Relaxed structures: CaLu2O4

In CaLu2O4, one Ca atom in 4 was replaced by Y, Ag or Sb. All runs used one cell of 28 atoms, in which the atoms and the lattice relaxed.

Y substituting for Ca in CaLu2O4 (Cmcm), 1 in 4, relaxed in r2SCAN:
28
Lattice="-1.6084 5.3679 0 6.4372 0.0011 0 -3.2186 -0.0005 -10.6995" pbc="T T T"
O -1.602 5.367 -10.678
O 3.212 0.034 -10.622
Lu 0 3.94 -9.917
Lu -3.218 3.97 -9.939
O 1.647 2.449 -9.443
O -1.645 2.456 -9.438
Ca 0.001 1.229 -8.025
Y 3.216 1.257 -8.025
O -3.269 5.005 -8.025
O 0.051 4.996 -8.025
O 1.647 2.449 -6.606
O -1.645 2.456 -6.611
Lu 0 3.94 -6.132
Lu 3.219 3.971 -6.11
O 3.212 0.034 -5.427
O -1.602 5.367 -5.371
Lu -1.61 1.406 -4.565
Lu 1.61 1.402 -4.566
O 0.002 2.889 -4.167
O 3.217 2.894 -4.142
O 1.61 0.404 -2.672
O 4.829 0.405 -2.678
Ca -1.608 4.124 -2.7
Ca 1.611 4.124 -2.65
O -0.001 2.893 -1.207
O 3.22 2.89 -1.183
Lu 1.609 1.406 -0.785
Lu 4.829 1.403 -0.784

Y substituting for Ca in CaLu2O4 (Cmcm), 1 in 4, relaxed in PBEsol:
28
Lattice="-1.6011 5.3436 0 6.4075 0.001 0 -3.2038 -0.0005 -10.6398" pbc="T T T"
O 3.197 0.036 -10.559
O -1.594 5.342 -10.618
Lu 0 3.922 -9.862
Lu -3.203 3.951 -9.883
O -1.637 2.445 -9.379
O 1.639 2.438 -9.384
Ca 0.001 1.221 -7.98
Y 3.201 1.251 -7.98
O -3.254 4.987 -7.98
O 0.051 4.979 -7.98
O -1.637 2.445 -6.58
O 1.639 2.438 -6.575
Lu 0 3.922 -6.098
Lu 3.204 3.952 -6.077
O 3.197 0.036 -5.401
O -1.594 5.342 -5.342
Lu -1.602 1.399 -4.541
Lu 1.603 1.397 -4.541
O 0.001 2.876 -4.138
O 3.203 2.88 -4.114
O 1.603 0.395 -2.657
O 4.806 0.396 -2.663
Ca -1.601 4.107 -2.688
Ca 1.603 4.107 -2.632
O -0.001 2.88 -1.206
O 3.205 2.877 -1.182
Lu 1.601 1.4 -0.779
Lu 4.806 1.398 -0.779

Ag substituting for Ca in CaLu2O4 (Cmcm), 1 in 4, spin-polarized, relaxed in r2SCAN:
28
Lattice="-1.6129 5.3601 0 6.458 0.0019 0 -3.229 -0.001 -10.7735" pbc="T T T"
O -0.005 0.006 -10.758
Lu -3.233 3.888 -9.962
Lu 0.01 3.969 -10.032
O -1.569 2.539 -9.569
O 1.574 2.514 -9.576
Ag 3.212 1.135 -8.08
Ca -0.007 1.29 -8.08
O -3.268 4.999 -8.08
O 0.024 4.983 -8.08
O -1.569 2.539 -6.591
O 1.574 2.514 -6.584
Lu 3.225 3.89 -6.199
Lu 0.01 3.969 -6.128
O -0.005 0.006 -5.402
O 1.623 5.297 -5.257
Lu -1.613 1.4 -4.596
Lu 1.615 1.417 -4.579
O -0.001 2.863 -4.156
O 3.232 2.853 -4.197
O 1.619 0.417 -2.69
O 4.848 0.418 -2.697
Ca 1.622 4.16 -2.748
Ca -1.607 4.159 -2.639
O 0.003 2.852 -1.19
O 3.228 2.863 -1.231
Lu 1.616 1.401 -0.791
Lu 4.844 1.417 -0.807
O -1.606 5.296 -0.13

Ag substituting for Ca in CaLu2O4 (Cmcm), 1 in 4, spin-polarized, relaxed in PBEsol:
28
Lattice="-1.6066 5.3365 0 6.4313 0.0015 0 -3.2157 -0.0007 -10.7131" pbc="T T T"
O -0.006 0.006 -10.693
Lu 0.011 3.954 -9.972
Lu -3.219 3.87 -9.901
O -1.561 2.528 -9.511
O 1.566 2.502 -9.517
Ag 3.199 1.143 -8.035
Ca -0.005 1.277 -8.035
O -3.259 4.988 -8.035
O 0.026 4.97 -8.035
O -1.561 2.528 -6.559
O 1.566 2.502 -6.553
Lu 3.212 3.872 -6.168
Lu 0.011 3.954 -6.097
O -0.006 0.006 -5.376
O 1.616 5.266 -5.215
Lu -1.606 1.394 -4.571
Lu 1.607 1.41 -4.555
O 3.217 2.839 -4.171
O -0.001 2.847 -4.129
O 1.612 0.408 -2.675
O 4.828 0.409 -2.682
Ca 1.615 4.146 -2.742
Ca -1.6 4.145 -2.615
O 0.002 2.838 -1.186
O 3.215 2.848 -1.227
Lu 1.609 1.395 -0.786
Lu 4.823 1.411 -0.802
O -1.6 5.265 -0.142

Sb substituting for Ca in CaLu2O4 (Cmcm), 1 in 4, spin-polarized, relaxed in r2SCAN:
28
Lattice="-1.6315 5.4048 0 6.5264 0.0001 0 -3.2632 0 -10.8869" pbc="T T T"
Lu -0.001 4.015 -10.237
Lu -3.256 3.881 -10.121
O -1.529 2.605 -9.747
O 1.528 2.599 -9.743
Sb 3.245 0.907 -8.165
Ca -0.014 1.399 -8.165
O -3.314 4.982 -8.165
O 0.029 4.991 -8.165
O -1.529 2.605 -6.584
O 1.528 2.599 -6.588
Lu 3.27 3.881 -6.209
Lu -0.001 4.015 -6.093
O -0.021 0.027 -5.439
O 1.655 5.313 -5.208
Lu -1.625 1.413 -4.619
Lu 1.62 1.445 -4.61
O 3.262 2.856 -4.251
O -0.001 2.886 -4.151
Ca 1.648 4.226 -2.816
O 1.641 0.428 -2.728
O 4.905 0.428 -2.715
Ca -1.616 4.226 -2.628
O 3.262 2.886 -1.293
O -0.001 2.856 -1.193
Lu 1.638 1.413 -0.824
Lu 4.884 1.445 -0.833
O -1.608 5.313 -0.235
O 3.242 0.027 -0.004

Sb substituting for Ca in CaLu2O4 (Cmcm), 1 in 4, spin-polarized, relaxed in PBEsol:
28
Lattice="-1.6243 5.3798 0 6.4975 0.0001 0 -3.2487 -0.0001 -10.8105" pbc="T T T"
Lu -0.001 3.995 -10.153
Lu -3.242 3.872 -10.049
O -1.53 2.587 -9.664
O 1.529 2.582 -9.657
Sb 3.227 0.936 -8.108
Ca -0.017 1.372 -8.108
O -3.284 4.967 -8.108
O 0.01 4.972 -8.108
O -1.53 2.587 -6.552
O 1.529 2.582 -6.559
Lu 3.255 3.872 -6.167
Lu -0.001 3.995 -6.063
O -0.02 0.026 -5.404
O 1.649 5.286 -5.173
Lu -1.618 1.409 -4.589
Lu 1.615 1.438 -4.583
O 3.248 2.843 -4.215
O 0.001 2.87 -4.125
Ca 1.64 4.21 -2.798
O 1.635 0.418 -2.71
O 4.884 0.418 -2.696
Ca -1.608 4.21 -2.607
O 3.25 2.87 -1.28
O -0.001 2.843 -1.19
Lu 1.631 1.41 -0.817
Lu 4.863 1.438 -0.822
O -1.6 5.286 -0.232
O 3.229 0.026 -0.002
